Relaxed point defects in AlLiO2 (P63mc)

Each is one defect in a periodic cell, named by the atoms that it adds and removes. Nearby atoms may have rearranged, and its site needn't be the most stable one. Unless it was free, the lattice is the bulk crystal's, which may come from another functional.

One Al vacancy (Al47Li48O96, net moment 3 μB), relaxed in r2SCAN:
191
Lattice="-8.3735 -4.8344 0 8.3735 -4.8344 0 0 0 19.0851" pbc="T T T"
O -1.395 -5.654 1.029
O 1.395 -5.654 1.029
O -4.199 -5.633 1.029
O 4.199 -5.633 1.029
O -5.57 -3.216 1.036
O -2.779 -3.216 1.029
O 0 -3.237 1.036
O 2.779 -3.216 1.029
O 5.57 -3.216 1.036
O 0 -7.929 1.066
O -1.507 -0.87 1.066
O 1.507 -0.87 1.066
Li 0 0 2.208
Li -1.477 -7.237 2.485
Li 1.477 -7.237 2.485
Li 0 -4.873 2.481
Li -5.529 -4.771 2.485
Li -2.791 -4.834 2.485
Li 2.791 -4.834 2.485
Li 5.529 -4.771 2.485
Li -1.367 -2.495 2.485
Li 1.367 -2.495 2.485
Li -4.153 -2.398 2.481
Li 4.153 -2.398 2.481
O -2.797 -6.442 3.792
O 0 -6.444 3.784
O 2.797 -6.442 3.792
O -6.965 -4.022 3.771
O -4.18 -4.026 3.792
O -1.396 -4.036 3.792
O 1.396 -4.036 3.792
O 4.18 -4.026 3.792
O 6.965 -4.022 3.771
O -2.793 -1.612 3.784
O 0 -1.626 3.771
O 2.793 -1.612 3.784
Al 0 -8.063 4.785
Al -4.188 -5.639 4.823
Al -1.396 -5.642 4.823
Al 1.396 -5.642 4.823
Al 4.188 -5.639 4.823
Al -5.582 -3.223 4.821
Al -2.789 -3.222 4.823
Al 0 -3.223 4.821
Al 2.789 -3.222 4.823
Al 5.582 -3.223 4.821
Al -1.391 -0.803 4.785
Al 1.391 -0.803 4.785
O -1.394 -7.254 5.818
O 1.394 -7.254 5.818
O -5.586 -4.835 5.818
O -2.791 -4.834 5.829
O 0 -4.836 5.827
O 2.791 -4.834 5.829
O 5.586 -4.835 5.818
O -4.185 -2.416 5.827
O -1.394 -2.414 5.818
O 1.394 -2.414 5.818
O 4.185 -2.416 5.827
O 0 0 5.798
Li 0 -6.455 7.191
Li -2.793 -6.446 7.198
Li 2.793 -6.446 7.198
Li -6.981 -4.03 7.185
Li -4.186 -4.027 7.198
Li -1.395 -4.03 7.198
Li 1.395 -4.03 7.198
Li 4.186 -4.027 7.198
Li 6.981 -4.03 7.185
Li -2.783 -1.607 7.191
Li 0 -1.608 7.185
Li 2.783 -1.607 7.191
O 0 -8.058 8.513
O -4.187 -5.64 8.513
O -1.396 -5.641 8.513
O 1.396 -5.641 8.513
O 4.187 -5.64 8.513
O -5.582 -3.223 8.513
O -2.79 -3.223 8.513
O 0 -3.223 8.513
O 2.79 -3.223 8.513
O 5.582 -3.223 8.513
O -1.395 -0.805 8.513
O 1.395 -0.805 8.513
Al -1.396 -7.252 9.54
Al 1.396 -7.252 9.54
Al -5.583 -4.834 9.54
Al -2.791 -4.834 9.539
Al 0 -4.835 9.54
Al 2.791 -4.834 9.539
Al 5.583 -4.834 9.54
Al -4.186 -2.417 9.54
Al -1.395 -2.417 9.54
Al 1.395 -2.417 9.54
Al 4.186 -2.417 9.54
Al 0 0 9.542
O -2.792 -6.446 10.562
O 0 -6.447 10.563
O 2.792 -6.446 10.562
O -6.978 -4.029 10.564
O -4.186 -4.028 10.562
O -1.396 -4.029 10.562
O 1.396 -4.029 10.562
O 4.186 -4.028 10.562
O 6.978 -4.029 10.564
O -2.79 -1.611 10.563
O 0 -1.612 10.564
O 2.79 -1.611 10.563
Li -1.396 -7.255 12.025
Li 1.396 -7.255 12.025
Li -5.585 -4.832 12.025
Li -2.791 -4.834 12.018
Li 0 -4.84 12.022
Li 2.791 -4.834 12.018
Li 5.585 -4.832 12.025
Li -4.182 -2.414 12.022
Li -1.392 -2.416 12.025
Li 1.392 -2.416 12.025
Li 4.182 -2.414 12.022
Li 0 0 12.033
O 0 -8.062 13.347
O -4.189 -5.64 13.333
O -1.394 -5.642 13.333
O 1.394 -5.642 13.333
O 4.189 -5.64 13.333
O -5.582 -3.223 13.335
O -2.79 -3.221 13.333
O 0 -3.224 13.335
O 2.79 -3.221 13.333
O 5.582 -3.223 13.335
O -1.392 -0.804 13.347
O 1.392 -0.804 13.347
Al 0 -6.452 14.372
Al -2.793 -6.445 14.358
Al 2.793 -6.445 14.358
Al -6.977 -4.028 14.381
Al -4.185 -4.028 14.358
Al -1.396 -4.031 14.358
Al 1.396 -4.031 14.358
Al 4.185 -4.028 14.358
Al 6.977 -4.028 14.381
Al -2.786 -1.608 14.372
Al 0 -1.612 14.381
Al 2.786 -1.608 14.372
O -1.404 -7.248 15.373
O 1.404 -7.248 15.373
O -5.575 -4.829 15.373
O -2.791 -4.834 15.367
O 0 -4.838 15.37
O 2.791 -4.834 15.367
O 5.575 -4.829 15.373
O -4.183 -2.415 15.37
O -1.395 -2.426 15.373
O 1.395 -2.426 15.373
O 4.183 -2.415 15.37
O 0 0 15.393
Li -1.394 -5.66 16.725
Li 1.394 -5.66 16.725
Li -4.205 -5.632 16.725
Li 4.205 -5.632 16.725
Li 0 -3.269 16.711
Li -5.542 -3.2 16.711
Li -2.775 -3.211 16.725
Li 2.775 -3.211 16.725
Li 5.542 -3.2 16.711
Li 0 -8.153 16.849
Li -1.313 -0.758 16.849
Li 1.313 -0.758 16.849
O -6.875 -3.969 18.034
O 6.875 -3.969 18.034
O 0 -1.73 18.034
O 0 -6.451 18.055
O -2.811 -6.433 18.064
O 2.811 -6.433 18.064
O -1.397 -4.052 18.064
O 1.397 -4.052 18.064
O -4.165 -4.018 18.064
O 4.165 -4.018 18.064
O -2.787 -1.609 18.055
O 2.787 -1.609 18.055
Al -1.408 -7.276 19.051
Al 1.408 -7.276 19.051
Al -5.597 -4.811 19.051
Al -2.791 -4.834 19.073
Al 0 -4.848 19.082
Al 2.791 -4.834 19.073
Al 5.597 -4.811 19.051
Al -4.175 -2.41 19.082
Al -1.368 -2.416 19.051
Al 1.368 -2.416 19.051
Al 4.175 -2.41 19.082
